Relaxed structures from a DFT study of interstitial H in amorphous In-Zn oxide (In:Zn = 1:1)

They can include metastable forms and reference structures, such as a clean host or a free molecule. Learned potentials proposed many of the starting structures, and made any amorphous part.

A periodic cell (HIn36O90Zn36, charge +1), relaxed in r2SCAN:
163
Lattice="12.7836 0 0 0 12.7836 0 0 0 12.7836" pbc="T T T"
O 8.291 5.302 0.171
O 5.347 7.07 0.177
Zn 8.703 0.816 0.425
Zn 6.131 2.497 0.4
In 10.48 5.592 0.432
In 7.66 7.282 0.48
O 9.764 7.672 0.531
In 4.398 12.283 0.482
O 10.766 1.02 0.608
Zn 1.023 2.182 0.635
O 2.377 3.623 0.554
Zn 5.444 9.263 0.606
Zn 1.555 10.288 0.799
O 7.991 2.657 0.982
O 2.33 6.617 1.015
O 10.657 10.512 1.157
In 11.552 8.542 1.315
Zn 10.768 2.821 1.358
O 5.552 4.155 1.436
In 8.493 10.601 1.471
O 7.161 9.038 1.561
In 11.902 12.331 1.596
O 12.05 6.397 1.661
O 12.637 3.415 1.782
In 1.121 5.097 1.752
O 2.824 11.337 1.835
O 3.864 1.09 1.922
O 4.141 8.725 1.906
O 8.485 12.605 2.016
O 0.749 0.856 2.085
In 7.789 4.44 2.145
O 5.69 11.562 2.065
In 3.921 3.127 2.179
Zn 5.126 6.89 2.194
O 0.641 9.243 2.231
O 10.023 4.396 2.262
O 7.079 6.519 2.523
In 2.314 7.884 2.754
In 2.414 0.174 3.196
In 4.316 10.38 3.2
In 5.772 0.49 3.285
O 2.201 3.588 3.264
Zn 7.228 8.277 3.52
O 11.059 8.483 3.525
O 11.502 11.746 3.55
In 0.248 2.41 3.658
O 1.093 6.336 3.671
O 3.993 6.716 3.738
O 8.641 10.218 3.719
O 5.367 2.46 3.757
Zn 12.339 10.004 3.789
In 9.423 12.309 3.796
O 10.956 1.831 3.906
In 11.748 6.561 3.879
H 2.453 3.764 4.229
O 8.139 3.99 4.167
O 4.104 12.251 4.343
In 10.212 3.771 4.372
O 2.917 9.195 4.404
O 5.757 9.318 4.402
O 7.304 12.672 4.584
O 1.393 1.094 4.814
Zn 9.708 8.954 4.83
Zn 4.281 5.255 4.876
Zn 7.027 10.714 4.854
Zn 6.594 3.191 5.034
O 12.497 4.113 4.974
O 10.141 5.814 5.027
Zn 8.081 5.798 5.218
Zn 4.436 8.098 5.229
O 6.075 5.12 5.336
O 8.085 7.825 5.339
O 2.838 4.297 5.603
In 1.194 5.574 5.674
O 12.778 10.069 5.699
Zn 1.945 10.172 5.667
Zn 10.97 1.165 5.776
O 9.766 12.42 5.816
O 12.415 6.939 6.046
Zn 4.125 12.624 6.243
O 10.339 2.927 6.427
Zn 11.253 11.171 6.361
O 7.184 2.248 6.646
O 2.392 11.754 6.643
In 7.838 0.107 6.7
O 10.213 9.52 6.767
O 7.413 10.74 6.753
In 1.324 0.783 6.934
Zn 10.591 6.317 6.903
O 4.608 7.173 6.929
Zn 12.054 3.652 6.966
Zn 0.187 8.553 6.975
O 12.069 0.125 7.07
O 8.115 5.049 7.167
O 5.761 12.743 7.209
O 3.453 1.492 7.348
In 6.007 5.61 7.35
In 8.112 8.862 7.27
O 2.116 8.974 7.426
Zn 5.515 1.902 7.63
O 0.854 2.797 7.59
In 2.811 3.59 7.635
In 8.753 3.079 7.797
O 1.968 5.746 7.757
O 4.882 3.935 7.93
O 11.531 5.109 8.194
O 9.366 7.314 8.153
O 9.128 0.976 8.26
Zn 2.354 10.764 8.287
Zn 6.033 11.096 8.336
In 3.177 7.488 8.447
Zn 10.612 8.799 8.646
Zn 11.136 0.704 8.651
O 12.417 8.134 8.861
O 6.793 9.229 8.906
Zn 8.401 5.87 9.036
O 4.134 11.353 9.039
O 1.469 0.54 9.185
In 0.384 6.069 9.156
O 6.43 5.928 9.368
In 3.567 0.726 9.53
O 5.432 1.702 9.628
O 11.502 2.291 9.669
Zn 0.762 2.446 9.718
O 8.972 4.09 9.693
O 2.921 2.972 9.833
O 7.27 11.919 9.771
Zn 8.999 0.069 10.027
In 4.958 3.821 10.02
Zn 6.138 7.711 10.043
O 1.442 10.607 9.973
In 11.089 4.281 10.234
O 4.244 8.234 10.17
O 9.806 9.568 10.22
O 1.824 7.15 10.251
O 0.517 4.402 10.457
O 10.942 12.475 10.474
In 0.673 8.844 10.699
Zn 6.557 0.636 10.826
In 7.646 10.097 10.766
In 3.7 10.302 10.818
O 10.843 6.165 11.134
In 1.046 12.417 11.076
O 8.418 1.385 11.347
O 3.86 5.248 11.27
Zn 10.024 7.893 11.277
O 7.636 8.057 11.318
Zn 2.237 4.101 11.422
Zn 11.3 1.492 11.532
O 3.161 12.395 11.492
O 6.3 3.744 11.565
O 0.53 1.582 11.677
In 8.403 3.498 11.712
In 10.779 10.786 11.773
In 3.268 7.207 11.967
O 11.862 8.889 11.963
O 5.41 10.519 11.999
O 10.53 3.572 12.21
O 2.377 9.195 12.153
O 8.679 11.191 12.224
O 5.782 0.81 12.541
Zn 5.399 5.183 12.547
O 0.131 11.444 12.688

A periodic cell (HIn36O90Zn36, charge +1), relaxed in HSE06:
163
Lattice="12.7836 0 0 0 12.7836 0 0 0 12.7836" pbc="T T T"
O 8.293 5.317 0.16
O 5.317 7.077 0.171
Zn 6.139 2.517 0.389
In 10.477 5.585 0.437
Zn 8.722 0.868 0.467
In 7.675 7.296 0.454
O 9.783 7.671 0.507
In 4.364 12.288 0.506
O 10.775 1.035 0.618
Zn 1.031 2.176 0.65
O 2.37 3.629 0.564
Zn 5.447 9.245 0.602
Zn 1.543 10.283 0.797
O 7.985 2.687 0.983
O 2.319 6.622 1.011
O 10.685 10.487 1.155
In 11.568 8.525 1.323
Zn 10.8 2.839 1.365
O 5.53 4.157 1.431
In 8.537 10.57 1.417
O 7.179 9.049 1.531
In 11.884 12.345 1.609
O 12.042 6.391 1.666
O 12.657 3.435 1.799
In 1.129 5.107 1.753
O 3.812 1.096 1.943
O 4.13 8.728 1.92
O 2.787 11.342 1.859
O 8.543 12.549 1.987
O 0.725 0.859 2.103
In 7.795 4.465 2.132
O 5.646 11.6 2.113
In 3.919 3.119 2.177
Zn 5.124 6.897 2.187
O 0.644 9.225 2.231
O 10.018 4.406 2.253
O 7.082 6.536 2.488
In 2.322 7.88 2.756
In 2.387 0.175 3.206
In 4.294 10.383 3.198
In 5.713 0.486 3.334
O 2.223 3.597 3.274
Zn 7.237 8.303 3.496
O 11.07 8.468 3.523
O 11.472 11.732 3.541
In 0.264 2.435 3.67
O 1.098 6.332 3.667
O 3.995 6.713 3.738
O 8.623 10.18 3.705
O 5.37 2.459 3.752
Zn 12.341 9.999 3.781
In 9.383 12.236 3.794
O 10.985 1.885 3.892
In 11.767 6.561 3.88
O 8.14 4.011 4.149
H 2.474 3.766 4.233
In 10.207 3.782 4.366
O 2.91 9.197 4.406
O 5.747 9.318 4.386
O 4.062 12.246 4.366
O 7.291 12.665 4.572
O 1.378 1.098 4.818
Zn 9.712 8.935 4.817
Zn 4.288 5.264 4.883
Zn 7.007 10.708 4.853
Zn 6.607 3.192 5.029
O 12.517 4.12 4.991
O 10.165 5.808 5.014
Zn 8.084 5.792 5.239
Zn 4.436 8.099 5.222
O 8.086 7.818 5.328
O 6.071 5.106 5.368
O 2.847 4.301 5.614
Zn 10.958 1.17 5.736
In 1.205 5.562 5.667
O 0.001 10.066 5.69
Zn 1.952 10.179 5.68
O 9.754 12.433 5.79
O 12.44 6.932 6.035
Zn 11.262 11.185 6.341
Zn 4.106 12.623 6.268
O 10.334 2.928 6.419
In 7.832 0.104 6.682
O 7.175 2.237 6.654
O 10.215 9.533 6.749
O 7.434 10.743 6.739
O 2.37 11.762 6.665
In 1.311 0.787 6.936
Zn 10.622 6.302 6.893
O 4.597 7.159 6.927
Zn 12.055 3.643 6.967
Zn 0.216 8.541 6.963
O 12.056 0.143 7.053
O 8.108 5.022 7.164
In 8.124 8.86 7.23
O 5.765 12.724 7.207
O 3.454 1.491 7.364
In 5.992 5.594 7.369
O 2.125 8.979 7.439
O 0.867 2.796 7.585
In 2.82 3.578 7.632
Zn 5.52 1.875 7.663
O 1.974 5.745 7.749
In 8.754 3.07 7.786
O 4.874 3.935 7.983
O 9.378 7.312 8.11
O 11.548 5.104 8.2
O 9.113 0.972 8.255
Zn 2.352 10.767 8.306
In 3.178 7.488 8.44
Zn 6.045 11.104 8.36
Zn 11.125 0.702 8.647
Zn 10.637 8.775 8.593
O 12.437 8.109 8.857
O 6.848 9.238 8.874
Zn 8.409 5.867 9.004
In 0.407 6.049 9.146
O 4.126 11.351 9.064
O 1.451 0.535 9.182
O 6.467 5.999 9.332
In 3.538 0.713 9.545
O 5.405 1.663 9.652
O 11.499 2.292 9.666
Zn 0.758 2.442 9.714
O 8.987 4.083 9.682
O 2.906 2.957 9.841
O 7.278 11.896 9.809
Zn 8.984 0.109 10.045
Zn 6.113 7.755 10.025
O 1.418 10.613 9.986
In 4.916 3.758 10.055
In 11.096 4.271 10.234
O 1.832 7.137 10.241
O 4.219 8.263 10.156
O 9.897 9.522 10.214
O 0.515 4.4 10.449
O 10.931 12.475 10.472
In 0.696 8.829 10.676
In 7.814 10.057 10.666
In 3.66 10.322 10.841
Zn 6.528 0.59 10.876
In 1.036 12.43 11.081
O 10.889 6.132 11.159
O 3.853 5.242 11.265
Zn 10.193 7.893 11.297
O 7.535 8.123 11.345
O 8.382 1.392 11.377
Zn 2.225 4.104 11.43
Zn 11.307 1.491 11.533
O 6.305 3.765 11.545
O 3.118 12.43 11.49
O 0.524 1.586 11.686
In 8.402 3.508 11.7
In 10.835 10.795 11.779
In 3.262 7.206 11.963
O 11.918 8.899 11.976
O 2.349 9.178 12.143
O 5.232 10.599 12.126
O 10.515 3.571 12.205
O 8.743 11.136 12.183
Zn 5.389 5.189 12.541
O 5.709 0.843 12.556
O 0.111 11.47 12.692

A periodic cell (In36O90Zn36), relaxed in r2SCAN:
162
Lattice="12.7836 0 0 0 12.7836 0 0 0 12.7836" pbc="T T T"
O 8.185 5.279 0.199
O 5.343 6.941 0.208
O 2.168 3.738 0.288
In 10.338 5.592 0.358
Zn 8.672 0.763 0.459
Zn 0.988 2.244 0.529
In 7.519 7.271 0.475
O 10.728 1.007 0.579
Zn 5.992 2.463 0.566
O 9.684 7.703 0.561
In 4.12 12.54 0.579
Zn 1.534 10.308 0.732
Zn 5.568 9.735 0.81
O 12.173 6.361 0.918
O 7.914 2.605 1.04
O 2.487 6.651 0.997
O 10.804 10.419 1.147
In 11.631 8.389 1.229
Zn 10.7 2.836 1.308
In 1.058 5.13 1.465
In 8.72 10.452 1.501
In 11.932 12.345 1.54
O 5.428 4.05 1.649
O 7.201 9.054 1.622
O 12.533 3.4 1.67
O 4.178 8.827 1.869
O 2.715 11.421 1.854
O 0.771 0.886 2.005
O 5.516 11.583 1.977
O 8.501 12.482 1.996
O 3.855 1.271 2.114
In 7.732 4.436 2.155
O 9.976 4.43 2.235
Zn 5.024 6.953 2.179
O 0.65 9.24 2.157
O 6.994 6.511 2.573
In 2.305 7.913 2.689
In 3.94 3.255 2.893
O 2.019 3.86 3.155
In 4.224 10.423 3.239
In 2.355 0.225 3.251
In 5.77 0.457 3.318
O 0.889 6.409 3.326
In 0.225 2.458 3.505
Zn 7.16 8.252 3.54
O 11.1 8.382 3.528
O 11.567 11.751 3.503
Zn 12.315 9.979 3.704
O 8.745 10.239 3.734
O 3.918 6.762 3.799
In 9.487 12.373 3.767
O 10.919 1.802 3.867
O 5.424 2.358 4.064
O 8.158 4 4.162
In 10.23 3.791 4.331
In 11.87 6.673 4.386
O 2.858 9.235 4.392
O 5.732 9.39 4.403
O 4.077 12.268 4.363
O 7.335 12.661 4.556
O 1.342 1.193 4.789
O 12.45 4.122 4.835
Zn 9.717 8.93 4.827
Zn 7.11 10.696 4.826
In 1.554 5.165 4.905
Zn 8.081 5.842 5.122
Zn 6.693 3.231 5.182
O 10.167 5.823 5.181
Zn 4.434 5.624 5.254
O 8.068 7.848 5.326
Zn 4.392 8.236 5.286
O 6.218 5.151 5.467
O 3.201 4.237 5.627
O 12.76 9.926 5.654
Zn 1.897 10.226 5.667
Zn 11.022 1.165 5.762
O 9.81 12.405 5.792
O 0.369 6.648 6.043
Zn 4.137 12.656 6.27
O 10.415 2.922 6.402
Zn 11.27 11.104 6.352
O 2.378 11.787 6.635
In 7.881 0.087 6.689
O 7.274 2.215 6.725
O 10.199 9.469 6.746
O 7.431 10.746 6.736
Zn 12.13 3.785 6.843
In 1.334 0.848 6.914
O 4.736 7.11 6.871
Zn 0.416 8.387 6.899
O 12.11 0.076 7.034
O 8.309 4.979 7.131
Zn 10.014 5.985 7.173
O 5.789 12.748 7.209
In 8.094 8.882 7.304
O 3.485 1.5 7.354
O 2.283 8.97 7.411
O 0.896 2.875 7.52
In 6.281 5.569 7.509
In 2.922 3.626 7.633
Zn 5.589 1.895 7.706
In 8.866 3.023 7.849
O 5.06 3.912 8.015
O 2.312 5.64 7.979
O 11.477 5.122 8.153
O 9.189 0.903 8.252
O 9.182 7.351 8.307
Zn 2.371 10.756 8.285
In 3.293 7.427 8.447
Zn 6.039 11.134 8.359
Zn 11.181 0.653 8.626
Zn 10.632 8.71 8.609
O 12.452 8.072 8.725
In 0.489 6.034 8.89
O 6.742 9.283 8.912
O 1.447 0.58 9.133
O 4.112 11.396 9.061
In 3.528 0.764 9.524
O 6.55 5.963 9.504
O 11.455 2.294 9.611
O 5.413 1.664 9.693
Zn 0.716 2.48 9.651
O 8.883 3.981 9.731
Zn 8.514 6.04 9.728
O 2.908 2.973 9.8
O 7.27 11.944 9.794
O 1.301 10.627 9.873
Zn 9.002 0.07 10.034
In 4.949 3.793 10.097
Zn 6.137 7.761 10.069
O 9.812 9.617 10.135
In 11.031 4.296 10.176
O 1.806 7.133 10.246
O 4.258 8.249 10.162
O 0.402 4.465 10.317
O 10.965 12.48 10.458
In 0.68 8.812 10.606
In 7.612 10.114 10.795
In 3.788 10.332 10.845
Zn 6.505 0.581 10.912
O 10.174 6.131 10.905
In 0.966 12.408 10.979
Zn 2.144 4.239 11.24
O 3.848 5.272 11.224
O 7.692 8.027 11.299
Zn 9.919 8.008 11.317
O 8.362 1.322 11.396
Zn 11.26 1.511 11.498
O 3.095 12.377 11.505
O 0.473 1.564 11.595
In 8.298 3.435 11.749
O 6.185 3.689 11.722
In 10.823 10.761 11.721
O 5.609 10.392 11.839
In 3.317 7.254 11.941
O 11.842 8.839 11.852
O 2.4 9.266 12.089
O 10.456 3.584 12.16
O 8.754 11.1 12.256
O 5.67 0.802 12.599
O 0.118 11.444 12.629
Zn 5.114 5.035 12.745

A periodic cell (In36O90Zn36), relaxed in HSE06:
162
Lattice="12.7836 0 0 0 12.7836 0 0 0 12.7836" pbc="T T T"
O 8.18 5.287 0.196
O 5.344 6.956 0.201
O 2.156 3.747 0.301
In 10.334 5.599 0.348
Zn 8.694 0.797 0.487
Zn 0.981 2.246 0.541
Zn 6.02 2.481 0.545
In 7.523 7.277 0.467
O 10.742 1.023 0.583
O 9.692 7.696 0.556
In 4.094 12.558 0.598
Zn 1.534 10.307 0.727
Zn 5.58 9.749 0.827
O 12.166 6.358 0.908
O 7.924 2.628 1.038
O 2.476 6.667 0.985
O 10.817 10.401 1.137
In 11.643 8.38 1.21
Zn 10.725 2.86 1.306
In 1.055 5.141 1.458
In 8.747 10.432 1.474
In 11.915 12.35 1.54
O 5.426 4.06 1.622
O 7.221 9.06 1.603
O 12.551 3.415 1.688
O 4.173 8.838 1.872
O 2.699 11.43 1.867
O 0.749 0.884 2.021
O 5.482 11.604 1.991
O 8.556 12.447 1.982
O 3.812 1.265 2.124
In 7.755 4.455 2.148
O 0.656 9.221 2.146
O 9.98 4.449 2.231
Zn 5.033 6.966 2.175
O 7.001 6.526 2.558
In 2.31 7.906 2.687
In 3.941 3.249 2.826
O 2.045 3.856 3.164
In 4.204 10.424 3.238
In 2.331 0.226 3.256
O 0.894 6.4 3.309
In 5.723 0.447 3.354
In 0.236 2.47 3.514
Zn 7.188 8.271 3.53
O 11.108 8.37 3.533
O 11.538 11.735 3.485
Zn 12.317 9.968 3.694
O 8.724 10.2 3.729
O 3.922 6.762 3.797
In 9.458 12.294 3.774
O 10.95 1.854 3.863
O 5.425 2.37 4.014
O 8.167 4.02 4.15
In 10.238 3.807 4.326
In 11.886 6.673 4.377
O 2.854 9.239 4.388
O 5.725 9.391 4.383
O 4.048 12.262 4.373
O 7.312 12.643 4.545
O 1.327 1.182 4.793
O 12.468 4.127 4.843
Zn 9.725 8.911 4.835
Zn 7.094 10.682 4.844
In 1.554 5.163 4.884
Zn 8.082 5.839 5.146
Zn 6.696 3.229 5.151
O 10.19 5.824 5.175
Zn 4.432 5.622 5.261
O 8.069 7.848 5.339
Zn 4.397 8.231 5.268
O 6.214 5.138 5.485
O 12.767 9.928 5.647
Zn 11.009 1.177 5.733
O 3.173 4.278 5.673
Zn 1.903 10.216 5.689
O 9.796 12.424 5.774
O 0.391 6.661 6.003
Zn 4.113 12.649 6.288
O 10.412 2.933 6.404
Zn 11.283 11.119 6.35
In 7.87 0.092 6.674
O 7.258 2.214 6.715
O 10.206 9.488 6.746
O 7.45 10.752 6.741
O 2.359 11.788 6.66
Zn 12.137 3.787 6.847
In 1.321 0.847 6.919
O 4.722 7.104 6.868
Zn 0.423 8.373 6.898
O 12.095 0.097 7.029
O 8.309 4.981 7.139
Zn 10.033 5.972 7.169
O 5.785 12.738 7.204
In 8.116 8.892 7.308
O 3.478 1.504 7.362
O 2.28 8.971 7.433
O 0.899 2.862 7.528
In 6.266 5.546 7.514
Zn 5.579 1.887 7.713
In 2.906 3.634 7.65
In 8.856 3.022 7.828
O 5.044 3.91 8.048
O 2.303 5.642 8.038
O 9.165 0.908 8.244
O 11.498 5.122 8.165
O 9.207 7.359 8.281
Zn 2.34 10.758 8.316
In 3.291 7.425 8.44
Zn 6.051 11.142 8.373
Zn 11.159 0.657 8.627
Zn 10.652 8.71 8.602
O 12.468 8.053 8.727
In 0.489 6.034 8.941
O 6.771 9.293 8.909
O 1.454 0.566 9.143
O 4.095 11.38 9.079
In 3.516 0.746 9.509
O 6.581 5.999 9.467
O 11.463 2.288 9.627
O 5.383 1.639 9.701
Zn 0.716 2.469 9.661
O 8.898 3.961 9.716
Zn 8.534 6.029 9.687
O 2.893 2.963 9.808
O 7.26 11.94 9.821
O 1.206 10.641 9.859
Zn 8.979 0.091 10.04
In 4.912 3.75 10.114
Zn 6.148 7.774 10.059
O 4.256 8.237 10.148
O 9.834 9.603 10.133
In 11.031 4.283 10.176
O 0.39 4.463 10.34
O 1.797 7.139 10.283
O 10.931 12.476 10.459
In 0.687 8.819 10.605
In 7.632 10.11 10.794
Zn 6.487 0.578 10.938
O 10.174 6.12 10.893
In 3.833 10.321 10.86
In 0.992 12.397 10.998
O 3.854 5.265 11.222
Zn 2.142 4.243 11.252
O 7.695 8.039 11.305
Zn 9.918 7.998 11.315
O 8.339 1.331 11.414
Zn 11.279 1.48 11.495
O 3.103 12.348 11.519
O 0.488 1.542 11.606
In 8.309 3.442 11.738
O 6.204 3.695 11.687
In 10.835 10.752 11.707
O 5.636 10.368 11.84
In 3.313 7.251 11.934
O 11.859 8.845 11.851
O 2.418 9.284 12.066
O 10.447 3.604 12.161
O 8.78 11.068 12.243
O 5.627 0.821 12.611
O 0.111 11.457 12.637
Zn 5.158 5.055 12.715

A periodic cell (HIn36O90Zn36, charge +1), relaxed in r2SCAN:
163
Lattice="12.7836 0 0 0 12.7836 0 0 0 12.7836" pbc="T T T"
O 8.189 5.293 0.192
O 5.345 7.093 0.214
O 2.302 3.617 0.407
In 10.353 5.594 0.358
Zn 8.644 0.748 0.487
Zn 0.937 2.201 0.542
Zn 6.072 2.508 0.501
In 7.595 7.291 0.483
In 4.281 12.388 0.524
O 10.694 1.002 0.626
O 9.707 7.759 0.574
Zn 5.372 9.191 0.597
Zn 1.559 10.344 0.794
O 12.186 6.388 0.877
O 2.492 6.574 1.028
O 7.966 2.623 1.05
O 10.834 10.425 1.173
In 11.675 8.403 1.278
Zn 10.696 2.827 1.369
In 8.76 10.304 1.411
O 5.439 4.149 1.483
In 0.999 5.152 1.52
O 12.556 3.404 1.645
O 7.112 9.074 1.565
In 11.908 12.366 1.605
O 2.872 11.371 1.899
O 8.372 12.329 1.925
O 0.779 0.875 2.034
O 4.169 8.709 2.025
H 6.633 11.825 2.022
O 3.88 1.22 2.107
In 3.654 3.297 2.119
In 7.771 4.45 2.16
O 10.005 4.475 2.233
O 0.671 9.275 2.212
Zn 5.029 6.811 2.254
O 5.673 11.818 2.253
O 7.01 6.514 2.549
In 2.304 7.889 2.723
O 2.009 3.937 3.157
In 2.356 0.193 3.253
O 0.853 6.458 3.35
In 4.288 10.367 3.307
In 0.292 2.531 3.548
Zn 7.172 8.285 3.512
O 11.1 8.389 3.541
O 11.465 11.741 3.543
In 5.555 0.772 3.587
O 8.636 10.17 3.704
In 9.342 12.256 3.733
O 10.994 1.901 3.814
Zn 12.315 9.993 3.751
O 3.911 6.494 3.851
O 5.28 2.784 4.003
O 8.192 4.013 4.159
In 10.271 3.842 4.345
O 2.925 9.107 4.449
O 5.735 9.314 4.439
O 4.041 12.257 4.425
In 11.871 6.705 4.472
Zn 4.541 4.755 4.628
O 7.232 12.722 4.555
O 1.339 1.177 4.788
Zn 9.7 8.931 4.817
Zn 7.005 10.729 4.845
O 12.489 4.209 4.857
In 1.63 5.293 4.945
Zn 6.757 3.274 5.209
Zn 8.068 5.849 5.151
O 10.162 5.843 5.226
O 8.069 7.838 5.31
Zn 4.459 7.905 5.262
O 6.182 5.222 5.424
Zn 11.005 1.169 5.662
O 3.103 4.193 5.705
O 0 9.946 5.674
Zn 1.964 10.132 5.697
O 9.762 12.434 5.73
O 0.399 6.702 6.092
Zn 11.263 11.135 6.316
O 10.418 2.929 6.393
Zn 4.086 12.594 6.373
O 2.326 11.764 6.638
In 7.871 0.091 6.69
O 7.255 2.208 6.713
O 10.181 9.495 6.713
O 7.421 10.755 6.727
Zn 12.139 3.801 6.835
In 1.313 0.856 6.914
O 12.07 0.107 6.992
Zn 0.404 8.43 6.954
O 8.243 4.999 7.142
O 4.888 7.326 7.069
Zn 9.985 5.964 7.211
In 8.036 8.854 7.242
O 5.779 12.742 7.221
O 3.461 1.48 7.402
In 6.151 5.628 7.458
O 2.243 9.003 7.494
O 0.874 2.879 7.566
Zn 5.564 1.886 7.714
In 2.902 3.633 7.675
In 8.852 3.041 7.828
O 5.053 3.893 7.991
O 2.364 5.674 8.029
O 9.172 0.912 8.248
O 11.497 5.139 8.171
O 9.156 7.368 8.302
Zn 2.346 10.805 8.309
Zn 6.015 11.142 8.399
In 3.325 7.488 8.48
Zn 10.634 8.695 8.52
Zn 11.179 0.696 8.595
O 12.445 8.069 8.771
In 0.526 6.028 8.905
O 6.772 9.3 8.916
O 1.405 0.581 9.143
O 4.106 11.411 9.099
O 6.505 5.965 9.495
In 3.506 0.786 9.576
O 11.426 2.309 9.619
Zn 0.683 2.49 9.647
O 5.423 1.662 9.708
O 8.91 3.996 9.713
Zn 8.473 6.024 9.687
O 2.93 2.975 9.843
O 7.285 11.921 9.829
Zn 9.021 0.101 10.029
Zn 6.114 7.778 10.045
O 1.395 10.633 9.977
In 4.981 3.807 10.064
O 9.934 9.593 10.112
In 11.057 4.316 10.178
O 1.806 7.144 10.266
O 4.25 8.313 10.256
O 0.445 4.469 10.38
O 10.995 12.496 10.463
In 0.669 8.813 10.62
In 7.875 10.064 10.62
Zn 6.525 0.59 10.912
O 10.148 6.128 10.918
In 3.619 10.373 10.878
In 0.944 12.464 11.013
Zn 2.2 4.17 11.303
O 3.872 5.265 11.258
Zn 10.06 7.995 11.31
O 7.639 8.083 11.312
O 8.402 1.321 11.411
Zn 11.215 1.535 11.518
O 3.047 12.508 11.52
O 0.428 1.622 11.604
In 8.363 3.434 11.726
O 6.268 3.716 11.651
In 10.9 10.795 11.745
In 3.228 7.219 11.938
O 11.863 8.858 11.899
O 10.487 3.587 12.172
O 2.317 9.213 12.171
O 8.815 11.041 12.206
O 5.133 10.658 12.265
O 5.779 0.801 12.648
Zn 5.349 5.189 12.583
O 0.139 11.49 12.687

A periodic cell (HIn36O90Zn36, charge +1), relaxed in HSE06:
163
Lattice="12.7836 0 0 0 12.7836 0 0 0 12.7836" pbc="T T T"
O 8.189 5.3 0.188
O 5.342 7.093 0.211
In 10.353 5.595 0.345
O 2.281 3.622 0.406
Zn 8.654 0.782 0.514
Zn 0.924 2.198 0.549
Zn 6.083 2.526 0.503
In 7.602 7.295 0.472
In 4.27 12.39 0.531
O 10.699 1.009 0.635
O 9.716 7.74 0.554
Zn 5.382 9.188 0.602
Zn 1.56 10.337 0.794
O 12.175 6.383 0.881
O 2.476 6.582 1.016
O 7.966 2.652 1.056
O 10.829 10.41 1.163
In 11.674 8.397 1.265
Zn 10.715 2.844 1.369
In 8.76 10.316 1.387
O 5.404 4.149 1.478
In 0.995 5.159 1.52
O 7.134 9.074 1.546
In 11.898 12.366 1.6
O 12.569 3.413 1.659
O 2.864 11.383 1.906
O 8.379 12.321 1.925
O 0.765 0.868 2.044
O 4.163 8.715 2.026
H 6.615 11.829 2.034
O 3.862 1.228 2.117
In 3.632 3.292 2.087
In 7.804 4.475 2.158
O 10.012 4.491 2.227
Zn 5.039 6.811 2.245
O 0.67 9.256 2.199
O 5.661 11.829 2.263
O 7.024 6.522 2.532
In 2.312 7.881 2.717
In 2.353 0.204 3.249
O 2.021 3.931 3.157
O 0.864 6.449 3.339
In 4.273 10.366 3.304
Zn 7.188 8.303 3.503
O 11.106 8.378 3.539
O 11.436 11.73 3.517
In 5.536 0.764 3.601
In 0.3 2.536 3.554
Zn 12.313 9.987 3.737
O 8.623 10.15 3.697
In 9.318 12.211 3.737
O 11.015 1.945 3.817
O 3.926 6.49 3.838
O 5.299 2.763 4.012
O 8.21 4.036 4.154
In 10.284 3.861 4.344
O 2.918 9.112 4.438
O 5.728 9.318 4.422
O 4.027 12.254 4.423
In 11.889 6.711 4.458
Zn 4.546 4.749 4.634
O 7.218 12.714 4.554
O 1.341 1.175 4.785
Zn 9.702 8.921 4.814
O 12.505 4.206 4.863
In 1.625 5.283 4.93
Zn 6.991 10.723 4.86
Zn 6.779 3.269 5.195
Zn 8.07 5.849 5.18
O 10.189 5.848 5.215
O 8.071 7.841 5.32
Zn 4.459 7.901 5.252
O 6.186 5.201 5.45
Zn 10.99 1.184 5.65
O 3.101 4.236 5.73
O 0.007 9.947 5.66
Zn 1.967 10.132 5.704
O 9.752 12.453 5.71
O 0.416 6.71 6.056
Zn 11.275 11.149 6.306
O 10.416 2.943 6.396
Zn 4.077 12.599 6.376
In 7.865 0.096 6.678
O 7.251 2.208 6.722
O 10.193 9.51 6.708
O 7.446 10.763 6.728
O 2.32 11.768 6.652
Zn 12.148 3.801 6.842
In 1.308 0.853 6.913
Zn 0.418 8.416 6.949
O 12.065 0.123 6.986
O 4.86 7.299 7.064
O 8.252 5.004 7.158
Zn 10.009 5.957 7.201
In 8.066 8.867 7.239
O 5.781 12.735 7.22
O 3.456 1.483 7.408
In 6.132 5.615 7.468
O 2.247 9 7.501
O 0.884 2.865 7.565
Zn 5.559 1.879 7.726
In 2.894 3.638 7.681
In 8.85 3.04 7.817
O 5.037 3.894 8.031
O 2.347 5.67 8.073
O 9.159 0.912 8.243
O 11.516 5.139 8.183
O 9.185 7.378 8.275
Zn 2.347 10.799 8.32
Zn 6.027 11.151 8.414
In 3.318 7.48 8.474
Zn 10.655 8.699 8.512
Zn 11.163 0.692 8.598
O 12.464 8.062 8.773
In 0.524 6.026 8.948
O 6.806 9.308 8.902
O 1.405 0.565 9.148
O 4.102 11.402 9.114
O 6.534 6.004 9.463
In 3.492 0.77 9.568
O 11.432 2.304 9.627
Zn 0.683 2.477 9.649
Zn 8.489 6.008 9.635
O 5.395 1.64 9.72
O 8.922 3.975 9.705
O 2.912 2.962 9.847
O 7.279 11.913 9.861
Zn 8.999 0.12 10.037
Zn 6.117 7.798 10.032
O 1.388 10.632 9.989
In 4.945 3.761 10.088
O 9.952 9.579 10.115
In 11.053 4.301 10.177
O 4.236 8.307 10.241
O 1.793 7.14 10.296
O 0.429 4.464 10.393
O 10.966 12.488 10.465
In 0.68 8.815 10.624
In 7.907 10.058 10.604
Zn 6.509 0.585 10.94
O 10.151 6.115 10.904
In 3.622 10.369 10.885
In 0.965 12.458 11.027
Zn 2.191 4.175 11.303
O 3.87 5.257 11.256
Zn 10.084 7.982 11.307
O 7.605 8.122 11.332
O 8.382 1.334 11.428
Zn 11.221 1.513 11.515
O 3.048 12.506 11.52
O 0.429 1.6 11.611
O 6.274 3.722 11.632
In 8.363 3.443 11.72
In 10.905 10.789 11.741
In 3.228 7.216 11.935
O 11.878 8.866 11.895
O 10.475 3.597 12.171
O 2.327 9.213 12.164
O 8.834 11.027 12.192
O 5.096 10.664 12.291
Zn 5.35 5.19 12.575
O 5.744 0.822 12.664
O 0.129 11.495 12.687
